Relaxed structures: P63/mmc InSe(0001) on Fm-3m HfO2(111)

3 cells of InSe(0001) on 4 of HfO2(111), with [01-10] along [10-1]; the film is strained by +2.2% and +2.2% in the plane and −1.3% along its normal. The learned potential PET-MAD placed the film on the substrate, for up to three pairs of terminations. DFT then relaxed up to 6 Å on each side of the interface, with the rest of the substrate held and the rest of the film rigid, and the same atoms of each slab alone.

The strained slab of P63/mmc InSe(0001) alone (18 In and 18 Se atoms), relaxed in r2SCAN+rVV10:
36
Lattice="7.1247 0 0 -3.5624 6.1702 0 0 0 35.84" pbc="T T F"
Se -0.497 1.123 6.956
Se 3.066 3.179 6.956
Se -0.497 5.236 6.956
In 1.878 1.123 8.177
In -1.685 3.18 8.177
In 1.878 5.237 8.177
In 1.872 1.128 10.977
In -1.691 3.185 10.977
In 1.872 5.242 10.977
Se -0.504 1.129 12.19
Se 3.059 3.185 12.19
Se -0.504 5.242 12.19
Se 1.874 1.122 15.299
Se -1.688 3.179 15.299
Se 1.874 5.236 15.299
In -0.501 1.122 16.519
In 3.061 3.179 16.519
In -0.501 5.236 16.519
In -0.504 1.125 19.316
In 3.058 3.181 19.316
In -0.504 5.238 19.316
Se 1.871 1.124 20.535
Se -1.691 3.181 20.535
Se 1.871 5.238 20.535
Se -0.501 1.13 23.646
Se 3.061 3.187 23.646
Se -0.501 5.244 23.646
In 1.874 1.131 24.863
In -1.688 3.187 24.863
In 1.874 5.244 24.863
In 1.881 1.125 27.664
In -1.681 3.182 27.664
In 1.881 5.239 27.664
Se -0.493 1.123 28.884
Se 3.069 3.18 28.884
Se -0.493 5.237 28.884
